Relaxed surfaces of CuV2O6 (P-1)

Miller indices refer to the conventional cell with roughly a = 3.7 Å, b = 5.0 Å, c = 6.8 Å, alpha = 76.7°, beta = 85.4°, gamma = 74.0°. A slab's termination, or an adsorbate's site, needn't be the most stable one. Unless it was free, the lattice is the bulk crystal's, which may come from another functional.

A (101) slab with H added as an adsorbate (Cu4HO24V8, net moment 1 μB), relaxed in r2SCAN+U with the first 10 atoms held:
37
Lattice="4.9058 0 0 0.4302 7.3731 0 0 0 25.7443" pbc="T T F"
O 3.461 2.192 5.931
O 0.526 4.373 6.264
O 5.041 7.107 6.423
V 4.051 3.606 6.798
Cu 1.531 5.915 6.86
V 3.647 0.818 7.196
O 2.146 0.129 7.319
O 2.936 4.747 7.279
O 4.333 2.506 8.16
O 4.3 0.357 9.013
O 0.993 5.287 9.516
O 1.582 2.587 9.72
V 4.945 2.008 9.891
Cu 2.48 4.193 10.139
V 4.95 6.401 10.308
O 3.422 5.79 10.484
O 4 3.109 10.711
O 0.218 0.7 11.173
O 0.7 5.979 12.079
O 1.835 3.566 12.543
O 2.409 0.886 12.751
V 0.88 0.279 12.934
Cu 3.356 2.48 13.103
V 0.893 4.662 13.371
O 4.257 4.078 13.548
O 4.842 1.391 13.745
O 1.534 6.335 14.223
O 1.531 4.218 15.102
O 3.741 6.497 15.837
O 2.84 1.847 15.914
V 2.213 5.858 16.005
Cu 4.262 0.691 16.356
V 1.77 3.007 16.45
O 1.265 6.967 16.805
O 0.187 2.323 17.193
O 2.487 4.474 17.23
H 4.381 2.971 17.316

A (101) slab with H added as an adsorbate (Cu4HO24V8, net moment 1 μB), relaxed in r2SCAN+U with the first 10 atoms held:
37
Lattice="4.9058 0 0 0.4302 7.3731 0 0 0 25.7443" pbc="T T F"
O 3.461 2.192 5.931
O 0.526 4.373 6.264
O 5.041 7.107 6.423
V 4.051 3.606 6.798
Cu 1.531 5.915 6.86
V 3.647 0.818 7.196
O 2.146 0.129 7.319
O 2.936 4.747 7.279
O 4.333 2.506 8.16
O 4.3 0.357 9.013
O 1.014 5.293 9.518
O 1.59 2.609 9.71
V 4.958 2.017 9.88
Cu 2.501 4.198 10.139
V 4.971 6.401 10.316
O 3.444 5.786 10.5
O 4.01 3.102 10.714
O 0.281 0.696 11.14
O 0.722 5.99 12.097
O 1.853 3.573 12.638
O 2.492 0.9 12.687
V 0.956 0.309 12.876
Cu 3.388 2.49 13.177
V 0.91 4.688 13.426
O 4.27 4.109 13.58
O 4.938 1.418 13.693
O 1.637 6.389 14.204
O 1.463 4.323 15.2
O 2.921 1.884 15.682
V 2.234 5.957 15.936
O 3.783 6.545 15.876
Cu 4.317 0.777 16.315
V 1.779 2.913 16.389
O 1.301 6.994 16.809
O 0.33 2.287 17.012
O 2.55 4.5 17.28
H 3.404 4.454 17.723

A (101) slab with H added as an adsorbate (Cu4HO24V8, net moment 1.2 μB), relaxed in r2SCAN+U with the first 10 atoms held:
37
Lattice="4.9058 0 0 0.4302 7.3731 0 0 0 25.7443" pbc="T T F"
O 3.461 2.192 5.931
O 0.526 4.373 6.264
O 5.041 7.107 6.423
V 4.051 3.606 6.798
Cu 1.531 5.915 6.86
V 3.647 0.818 7.196
O 2.146 0.129 7.319
O 2.936 4.747 7.279
O 4.333 2.506 8.16
O 4.3 0.357 9.013
O 0.989 5.286 9.512
O 1.587 2.588 9.715
V 4.952 2.01 9.885
Cu 2.489 4.19 10.137
V 4.952 6.399 10.305
O 3.425 5.789 10.486
O 4.011 3.097 10.727
O 0.247 0.693 11.167
O 0.694 5.966 12.09
O 1.828 3.56 12.568
O 2.456 0.872 12.719
V 0.924 0.283 12.893
Cu 3.401 2.468 13.095
V 0.897 4.666 13.371
O 4.269 4.08 13.577
O 4.911 1.358 13.768
O 1.634 6.313 14.217
O 1.492 4.17 15.177
O 2.868 1.81 15.927
V 2.269 5.884 15.92
O 3.819 6.429 15.914
Cu 4.409 0.693 16.345
V 1.822 2.964 16.428
O 1.375 6.868 16.875
O 0.444 2.289 17.047
O 2.609 4.367 17.408
H 3.541 4.293 17.651

A (101) slab with H added as an adsorbate (Cu4HO24V8, net moment 1.2 μB), relaxed in r2SCAN+U with the first 10 atoms held:
37
Lattice="4.9058 0 0 0.4302 7.3731 0 0 0 25.7443" pbc="T T F"
O 3.461 2.192 5.931
O 0.526 4.373 6.264
O 5.041 7.107 6.423
V 4.051 3.606 6.798
Cu 1.531 5.915 6.86
V 3.647 0.818 7.196
O 2.146 0.129 7.319
O 2.936 4.747 7.279
O 4.333 2.506 8.16
O 4.3 0.357 9.013
O 0.988 5.281 9.484
O 1.582 2.578 9.722
V 4.944 2.007 9.892
Cu 2.486 4.186 10.119
V 4.955 6.39 10.288
O 3.426 5.785 10.469
O 4.004 3.1 10.722
O 0.232 0.684 11.178
O 0.714 5.932 12.059
O 1.785 3.492 12.605
O 2.435 0.801 12.818
V 0.875 0.268 12.912
Cu 3.351 2.445 13.156
V 0.856 4.639 13.352
O 4.206 4.11 13.579
O 4.883 1.365 13.782
O 1.415 6.291 14.265
H 4.295 6.323 14.972
O 1.419 4.202 15.186
O 3.745 6.692 15.685
O 3.028 2.035 16.027
V 2.168 5.855 16.001
Cu 4.502 0.916 16.418
V 1.901 3.129 16.536
O 1.3 6.946 16.834
O 0.617 2.367 17.25
O 2.552 4.628 17.277

A (101) slab with H added as an adsorbate (Cu4HO24V8, net moment 1 μB), relaxed in r2SCAN+U with the first 10 atoms held:
37
Lattice="4.9058 0 0 0.4302 7.3731 0 0 0 25.7443" pbc="T T F"
O 3.461 2.192 5.931
O 0.526 4.373 6.264
O 5.041 7.107 6.423
V 4.051 3.606 6.798
Cu 1.531 5.915 6.86
V 3.647 0.818 7.196
O 2.146 0.129 7.319
O 2.936 4.747 7.279
O 4.333 2.506 8.16
O 4.3 0.357 9.013
O 0.995 5.288 9.52
O 1.588 2.583 9.723
V 4.95 2.009 9.892
Cu 2.48 4.192 10.153
V 4.951 6.407 10.304
O 3.425 5.795 10.483
O 4.011 3.113 10.714
O 0.217 0.702 11.177
O 0.703 5.985 12.078
O 1.855 3.603 12.475
O 2.386 0.899 12.787
V 0.859 0.282 12.958
Cu 3.347 2.501 13.088
V 0.914 4.676 13.347
O 4.287 4.084 13.542
O 4.814 1.409 13.728
O 1.472 6.342 14.27
O 1.662 4.097 15.021
O 3.8 6.415 15.904
O 2.9 1.808 16.04
V 2.314 5.724 15.959
Cu 4.35 0.683 16.408
V 1.799 2.998 16.444
O 0.389 2.263 16.962
O 1.26 6.865 17.03
O 2.306 4.36 17.385
H 1.094 6.502 17.906

A (101) slab with H added as an adsorbate (Cu4HO24V8, net moment 1 μB), relaxed in r2SCAN+U with the first 10 atoms held:
37
Lattice="4.9058 0 0 0.4302 7.3731 0 0 0 25.7443" pbc="T T F"
O 3.461 2.192 5.931
O 0.526 4.373 6.264
O 5.041 7.107 6.423
V 4.051 3.606 6.798
Cu 1.531 5.915 6.86
V 3.647 0.818 7.196
O 2.146 0.129 7.319
O 2.936 4.747 7.279
O 4.333 2.506 8.16
O 4.3 0.357 9.013
O 0.975 5.276 9.493
O 1.592 2.573 9.719
V 4.953 2.006 9.885
Cu 2.485 4.184 10.124
V 4.945 6.391 10.293
O 3.413 5.791 10.456
O 4.021 3.104 10.722
O 0.239 0.689 11.176
O 0.68 5.947 12.065
O 1.85 3.541 12.532
O 2.463 0.859 12.737
V 0.934 0.259 12.893
Cu 3.426 2.443 13.09
V 0.923 4.65 13.331
O 4.303 4.046 13.568
O 4.933 1.313 13.817
O 1.687 6.255 14.159
O 1.528 4.132 15.147
O 3.917 6.53 15.717
V 2.404 5.927 15.889
O 3.065 1.988 16.126
Cu 4.514 0.75 16.239
V 2.021 3.195 16.501
O 1.539 7.056 16.713
O 0.583 2.455 17.326
O 2.776 4.524 17.255
H 4.79 3.084 17.565
